Relaxed structures: Pm-3m Ba3SnO(100) on Pnma Sb2Se3(100)

3 cells of Ba3SnO(100) on 2 of Sb2Se3(100), with [011] along [010]; the film is strained by +3.8% and +0.9% in the plane and −1.3% along its normal. The learned potential PET-MAD placed the film on the substrate, for up to three pairs of terminations. DFT then relaxed up to 6 Å on each side of the interface, with the rest of the substrate held and the rest of the film rigid, and the same atoms of each slab alone.

The strained slab of Pm-3m Ba3SnO(100) alone (27 Ba, 9 O and 9 Sn atoms), relaxed in r2SCAN+rVV10:
45
Lattice="-7.983 0 0 -3.9915 -11.6356 0 0 0 26.88" pbc="T T F"
Ba -4.21 -9.794 6.645
Ba -4.051 -5.892 6.645
Ba -3.736 -1.922 6.59
Ba -8.305 -9.642 6.659
Ba -7.974 -5.816 6.723
Ba -7.809 -2 6.719
O -10.128 -7.923 6.862
O -6.073 -4.101 6.876
O -1.877 -0.234 6.86
Sn -6.055 -7.836 9.261
Sn -2.025 -3.951 9.267
Sn -5.985 -0.064 9.272
Ba -10.095 -7.803 9.412
Ba -5.901 -3.918 9.404
Ba -2.049 -0.046 9.41
Ba -8.014 -9.76 12.091
Ba -4.022 -9.76 12.091
O -10.01 -7.821 12.091
Ba -8.014 -5.882 12.091
Ba -4.022 -5.882 12.091
O -6.018 -3.942 12.091
Ba -8.014 -2.003 12.091
Ba -4.022 -2.003 12.091
O -2.027 -0.064 12.091
Ba -10.01 -7.821 14.774
Sn -6.018 -7.821 14.774
Ba -6.018 -3.942 14.774
Sn -2.027 -3.942 14.774
Sn -6.018 -0.064 14.774
Ba -2.027 -0.064 14.774
Ba -8.017 -9.762 17.421
Ba -4.017 -9.757 17.423
Ba -8.008 -5.878 17.423
Ba -4.026 -5.884 17.421
Ba -8.017 -2.005 17.421
Ba -4.017 -1.999 17.423
O -10.024 -7.829 17.564
O -6.032 -3.95 17.564
O -2.041 -0.072 17.564
Sn -6.026 -7.827 19.733
Sn -2.035 -3.948 19.733
Sn -6.026 -0.07 19.733
Ba -10.012 -7.825 20.22
Ba -6.02 -3.946 20.22
Ba -2.029 -0.068 20.22

The interface (27 Ba, 9 O, 32 Sb, 48 Se and 9 Sn atoms), relaxed in r2SCAN+rVV10:
125
Lattice="-7.983 0 0 -3.9915 -11.6356 0 0 0 53.76" pbc="T T F"
Se -10.981 -9.415 7.319
Se -6.989 -9.415 7.319
Se -8.986 -6.355 8.136
Se -4.995 -6.355 8.136
Sb -8.989 -11.11 8.191
Sb -4.997 -11.11 8.191
Se -6.986 -1.552 9.315
Se -2.994 -1.552 9.315
Sb -6.991 -7.593 9.381
Sb -3 -7.593 9.381
Sb -8.986 -3.757 10.298
Sb -4.995 -3.757 10.298
Se -8.983 -10.143 10.569
Se -4.991 -10.143 10.569
Se -6.989 -5.22 11.4
Se -2.998 -5.22 11.4
Sb -6.99 -0.424 11.644
Sb -2.999 -0.424 11.644
Se -4.989 -2.251 12.469
Se -0.998 -2.251 12.469
Se -6.985 -8.068 13.423
Se -2.994 -8.068 13.423
Sb -8.981 -6.258 14.202
Sb -4.989 -6.258 14.202
Se -8.981 -11.002 14.415
Se -4.989 -11.002 14.415
Se -6.985 -4.331 15.304
Se -2.994 -4.331 15.304
Sb -10.977 -9.64 15.585
Sb -6.985 -9.64 15.585
Sb -4.989 -1.996 16.304
Sb -0.998 -1.996 16.304
Se -8.981 -7.304 16.584
Se -4.989 -7.304 16.584
Se -6.985 -0.633 17.474
Se -2.994 -0.633 17.474
Sb -6.985 -5.378 17.686
Sb -2.994 -5.378 17.686
Se -8.981 -3.567 18.465
Se -4.989 -3.567 18.465
Se -10.977 -9.385 19.42
Se -6.985 -9.385 19.42
Sb -8.981 -11.196 20.199
Sb -4.989 -11.196 20.199
Se -8.981 -6.451 20.411
Se -4.989 -6.451 20.411
Se -6.985 -1.487 21.301
Se -2.994 -1.487 21.301
Sb -6.985 -7.814 21.581
Sb -2.994 -7.814 21.581
Sb -8.981 -3.822 22.3
Sb -4.989 -3.822 22.3
Se -8.981 -10.149 22.581
Se -4.989 -10.149 22.581
Se -6.985 -5.184 23.47
Se -2.994 -5.184 23.47
Sb -6.985 -0.44 23.683
Sb -2.994 -0.44 23.683
Se -4.989 -2.251 24.462
Se -0.998 -2.251 24.462
Se -3.049 -7.934 25.715
Se -6.905 -7.472 25.848
Se -5.038 -11.007 26.335
Se -8.886 -10.847 26.257
Sb -4.766 -6.334 26.912
Sb -8.709 -5.918 27.136
Sb -10.994 -9.8 27.519
Se -2.794 -3.117 27.475
Sb -6.942 -9.672 27.672
Se -7.08 -4.278 28.142
Sb -0.724 -1.986 28.593
Sb -4.662 -1.618 28.602
Se -8.952 -7.753 29.192
Se -4.892 -7.748 29.16
Se -2.764 -0.108 29.583
Sb -2.865 -4.757 30.749
Se -4.904 -3.162 30.75
Se -10.385 -11.587 31.033
Sb -7.05 -7.152 30.972
Se -1.122 -2.841 31.087
Ba -2.99 -8.577 31.809
Ba -3.462 -0.916 32.574
Ba -6.994 -4.414 32.944
Sn -7.131 -8.718 33.206
Sn -7.187 -0.728 33.425
Sn -3.128 -4.826 33.559
Ba -5.154 -10.438 35.632
Ba -9.15 -10.428 35.669
Ba -9.072 -6.651 35.655
Ba -5.059 -6.685 35.661
O -7.107 -4.63 35.723
Ba -1.135 -2.652 35.67
Ba -5.074 -2.707 35.814
O -3.144 -0.769 35.805
O -3.117 -8.557 35.901
Sn -7.113 -8.529 38.393
Ba -3.121 -8.529 38.393
Ba -7.113 -4.651 38.393
Sn -3.121 -4.651 38.393
Sn -7.113 -0.772 38.393
Ba -3.121 -0.772 38.393
Ba -9.108 -10.469 41.076
Ba -5.117 -10.469 41.076
O -3.121 -8.529 41.076
Ba -9.108 -6.59 41.076
Ba -5.117 -6.59 41.076
O -7.113 -4.651 41.076
Ba -5.117 -2.712 41.076
Ba -1.125 -2.712 41.076
O -3.121 -0.772 41.076
Ba -3.127 -8.534 43.769
Ba -7.119 -4.656 43.769
Ba -3.127 -0.777 43.769
Sn -7.109 -8.531 43.965
Sn -3.118 -4.653 43.965
Sn -7.109 -0.774 43.965
O -3.113 -8.53 46.3
O -7.105 -4.652 46.3
O -3.113 -0.773 46.3
Ba -9.108 -10.474 46.447
Ba -5.117 -10.481 46.449
Ba -9.109 -6.603 46.449
Ba -5.117 -6.595 46.447
Ba -5.117 -2.724 46.449
Ba -1.125 -2.717 46.447

The strained slab of Pm-3m Ba3SnO(100) alone (27 Ba, 9 O and 9 Sn atoms), relaxed in r2SCAN+rVV10:
45
Lattice="-7.983 0 0 -3.9915 -11.6356 0 0 0 26.88" pbc="T T F"
Ba -3.135 -8.546 6.734
Ba -7.125 -4.67 6.733
Ba -3.141 -0.789 6.733
Sn -7.128 -8.546 7.239
Sn -3.137 -4.668 7.239
Sn -7.126 -0.789 7.239
O -3.136 -8.545 9.385
O -7.128 -4.667 9.384
O -3.137 -0.788 9.384
Ba -9.125 -10.483 9.461
Ba -5.133 -10.486 9.46
Ba -9.121 -6.604 9.46
Ba -5.13 -6.609 9.46
Ba -5.132 -2.728 9.462
Ba -1.141 -2.727 9.456
Sn -7.127 -8.545 12.145
Ba -3.136 -8.545 12.145
Ba -7.127 -4.667 12.145
Sn -3.136 -4.667 12.145
Sn -7.127 -0.788 12.145
Ba -3.135 -0.788 12.145
Ba -9.123 -10.485 14.827
Ba -5.131 -10.485 14.827
O -3.136 -8.545 14.827
Ba -9.123 -6.606 14.827
Ba -5.131 -6.606 14.827
O -7.127 -4.667 14.827
Ba -5.131 -2.728 14.827
Ba -1.14 -2.728 14.827
O -3.135 -0.788 14.827
Ba -3.141 -8.55 17.52
Ba -7.133 -4.672 17.52
Ba -3.141 -0.793 17.52
Sn -7.124 -8.547 17.716
Sn -3.132 -4.669 17.716
Sn -7.124 -0.79 17.716
O -3.128 -8.546 20.051
O -7.119 -4.668 20.051
O -3.128 -0.789 20.051
Ba -9.122 -10.49 20.198
Ba -5.132 -10.497 20.201
Ba -9.123 -6.619 20.201
Ba -5.131 -6.611 20.198
Ba -5.131 -2.74 20.201
Ba -1.139 -2.733 20.198
